Relaxed structures from a DFT study of these cases:
- Re (P63/mmc)
- pseudomorphic Re on Ta(110)

They can include metastable forms and reference structures, such as a clean host or a free molecule. Learned potentials proposed many of the starting structures, and made any amorphous part.

Whole layers (ReTa8), relaxed in r2SCAN+rVV10 with the first 2 atoms held:
9
Lattice="2.8529 0 0 1.9019 2.6897 0 0 0 38.3" pbc="T T F"
Ta 0 0 2
Ta 0.951 1.345 4.329
Ta 0.002 0 6.643
Ta 0.955 1.345 8.975
Ta 1.908 2.689 11.309
Ta 0.957 1.345 13.641
Ta 0.007 0 15.953
Ta 0.959 1.345 18.328
Re 0.008 0.001 20.325

Whole layers (ReTa8), relaxed in PBEsol with the first 2 atoms held:
9
Lattice="2.8418 0 0 1.8946 2.6793 0 0 0 38.1522" pbc="T T F"
Ta 0 0 1.992
Ta 0.947 1.34 4.313
Ta 2.84 0.001 6.616
Ta 3.787 1.341 8.934
Ta 2.838 0.002 11.257
Ta 3.785 1.343 13.574
Ta 2.837 0.003 15.876
Ta 3.787 1.341 18.235
Re 2.84 0.001 20.233

Whole layers (ReTa8), relaxed in rev-vdW-DF2 with the first 2 atoms held:
9
Lattice="2.8583 0 0 1.9055 2.6948 0 0 0 38.3732" pbc="T T F"
Ta 0 0 2.004
Ta 0.953 1.347 4.338
Ta 2.858 0.001 6.655
Ta 3.809 1.349 8.987
Ta 2.856 0.002 11.325
Ta 3.808 1.35 13.658
Ta 2.855 0.003 15.973
Ta 3.807 1.35 18.346
Re 2.854 0.003 20.355

Whole layers (ReTa8), relaxed in RPBE with the first 2 atoms held:
9
Lattice="2.8918 0 0 1.9279 2.7264 0 0 0 38.8232" pbc="T T F"
Ta 0 0 2.027
Ta 0.964 1.363 4.388
Ta 0 0 6.734
Ta 0.964 1.363 9.096
Ta 0 0 11.463
Ta 0.964 1.363 13.827
Ta 0 0 16.168
Ta 0.964 1.363 18.576
Re 0 0 20.586

Whole layers (Re2Ta8), relaxed in r2SCAN+rVV10 with the first 2 atoms held:
10
Lattice="2.8529 0 0 1.9019 2.6897 0 0 0 38.3" pbc="T T F"
Ta 0 0 2
Ta 0.951 1.345 4.329
Ta 0 0 6.641
Ta 3.804 1.345 8.978
Ta 2.846 0.005 11.307
Ta 3.797 1.349 13.637
Ta 1.918 2.678 15.965
Ta 1.001 1.309 18.269
Re 1.977 2.636 20.446
Re 1.426 1.008 22.384

Whole layers (Re2Ta8), relaxed in PBEsol with the first 2 atoms held:
10
Lattice="2.8418 0 0 1.8946 2.6793 0 0 0 38.1522" pbc="T T F"
Ta 0 0 1.992
Ta 0.947 1.34 4.313
Ta 1.895 2.679 6.615
Ta 0.949 1.338 8.938
Ta 2.841 0.001 11.257
Ta 0.949 1.339 13.574
Ta 1.916 2.664 15.892
Ta 0.996 1.305 18.19
Re 1.962 2.632 20.362
Re 1.44 0.991 22.308

Whole layers (Re2Ta8), relaxed in rev-vdW-DF2 with the first 2 atoms held:
10
Lattice="2.8583 0 0 1.9055 2.6948 0 0 0 38.3732" pbc="T T F"
Ta 0 0 2.004
Ta 0.953 1.347 4.338
Ta 0 0 6.653
Ta 3.811 1.348 8.989
Ta 2.854 0.004 11.322
Ta 3.809 1.35 13.653
Ta 1.924 2.682 15.985
Ta 0.999 1.316 18.295
Re 1.968 2.651 20.479
Re 1.451 0.995 22.437

Whole layers (Re2Ta8), relaxed in RPBE with the first 2 atoms held:
10
Lattice="2.8918 0 0 1.9279 2.7264 0 0 0 38.8232" pbc="T T F"
Ta 0 0 2.027
Ta 0.964 1.363 4.388
Ta 1.93 2.725 6.731
Ta 0.967 1.361 9.098
Ta 2.89 0.001 11.46
Ta 3.855 1.363 13.82
Ta 1.951 2.709 16.181
Ta 1.022 1.321 18.516
Re 2.009 2.668 20.719
Re 1.473 1.002 22.672

Whole layers (Re3Ta8), relaxed in r2SCAN+rVV10 with the first 2 atoms held:
11
Lattice="2.8529 0 0 1.9019 2.6897 0 0 0 38.3" pbc="T T F"
Ta 0 0 2
Ta 0.951 1.345 4.329
Ta 2.852 0.001 6.641
Ta 3.801 1.347 8.977
Ta 2.852 0.001 11.302
Ta 0.955 1.343 13.637
Ta 1.912 2.683 15.959
Ta 3.79 1.356 18.287
Re 2.799 0.038 20.436
Re 3.716 1.408 22.497
Re 2.369 2.359 24.436

Whole layers (Re3Ta8), relaxed in r2SCAN+rVV10 with the first 2 atoms held:
11
Lattice="2.8529 0 0 1.9019 2.6897 0 0 0 38.3" pbc="T T F"
Ta 0 0 2
Ta 0.951 1.345 4.329
Ta 1.904 2.689 6.641
Ta 0.956 1.342 8.977
Ta 1.907 2.688 11.302
Ta 0.952 1.346 13.637
Ta 2.849 0.005 15.959
Ta 0.971 1.333 18.288
Re 1.962 2.65 20.436
Re 1.045 1.279 22.497
Re 2.393 0.328 24.437

Whole layers (Re3Ta8), relaxed in PBEsol with the first 2 atoms held:
11
Lattice="2.8418 0 0 1.8946 2.6793 0 0 0 38.1522" pbc="T T F"
Ta 0 0 1.992
Ta 0.947 1.34 4.313
Ta 2.841 0.001 6.615
Ta 3.789 1.34 8.938
Ta 1.896 2.678 11.252
Ta 0.952 1.336 13.574
Ta 1.902 2.674 15.886
Ta 3.775 1.35 18.205
Re 2.788 0.038 20.352
Re 3.682 1.415 22.415
Re 2.343 2.361 24.354

Whole layers (Re3Ta8), relaxed in rev-vdW-DF2 with the first 2 atoms held:
11
Lattice="2.8583 0 0 1.9055 2.6948 0 0 0 38.3732" pbc="T T F"
Ta 0 0 2.004
Ta 0.953 1.347 4.338
Ta 2.858 0 6.654
Ta 3.811 1.348 8.99
Ta 1.908 2.693 11.319
Ta 0.959 1.344 13.655
Ta 1.914 2.689 15.981
Ta 3.796 1.359 18.313
Re 2.804 0.038 20.472
Re 3.702 1.425 22.547
Re 2.356 2.375 24.497

Whole layers (Re3Ta8), relaxed in RPBE with the first 2 atoms held:
11
Lattice="2.8918 0 0 1.9279 2.7264 0 0 0 38.8232" pbc="T T F"
Ta 0 0 2.027
Ta 0.964 1.363 4.388
Ta 2.891 0 6.732
Ta 3.855 1.364 9.098
Ta 1.929 2.726 11.455
Ta 0.969 1.359 13.821
Ta 1.939 2.718 16.176
Ta 3.844 1.372 18.533
Re 2.841 0.037 20.706
Re 3.765 1.43 22.785
Re 2.408 2.389 24.735

Whole layers (ReTa8), relaxed in r2SCAN+rVV10 with the first 2 atoms held:
9
Lattice="2.8529 0 0 1.9019 2.6897 0 0 0 38.3" pbc="T T F"
Ta 0 0 2
Ta 0.951 1.345 4.329
Ta 0.001 0 6.644
Ta 0.953 1.345 8.974
Ta 0.002 0.002 11.31
Ta 0.953 1.347 13.64
Ta 0.002 0.003 15.956
Re 0.953 1.348 18.111
Ta 0.002 0.003 20.185

Whole layers (ReTa8), relaxed in PBEsol with the first 2 atoms held:
9
Lattice="2.8418 0 0 1.8946 2.6793 0 0 0 38.1522" pbc="T T F"
Ta 0 0 1.992
Ta 0.947 1.34 4.313
Ta 2.842 0 6.616
Ta 3.788 1.34 8.935
Ta 2.84 0.001 11.261
Ta 3.787 1.341 13.575
Ta 2.84 0.001 15.885
Re 3.788 1.341 18.038
Ta 2.84 0.001 20.108

Whole layers (ReTa8), relaxed in rev-vdW-DF2 with the first 2 atoms held:
9
Lattice="2.8583 0 0 1.9055 2.6948 0 0 0 38.3732" pbc="T T F"
Ta 0 0 2.004
Ta 0.953 1.347 4.338
Ta 0 0 6.655
Ta 0.953 1.347 8.986
Ta 2.858 0.001 11.327
Ta 3.81 1.348 13.655
Ta 2.857 0.001 15.976
Re 3.81 1.348 18.142
Ta 2.857 0.001 20.224

Whole layers (ReTa8), relaxed in RPBE with the first 2 atoms held:
9
Lattice="2.8918 0 0 1.9279 2.7264 0 0 0 38.8232" pbc="T T F"
Ta 0 0 2.027
Ta 0.964 1.363 4.388
Ta 1.928 2.726 6.733
Ta 3.855 1.363 9.094
Ta 2.891 0.001 11.462
Ta 0.964 1.363 13.823
Ta 0.002 0 16.167
Re 0.966 1.362 18.347
Ta 1.93 2.725 20.432
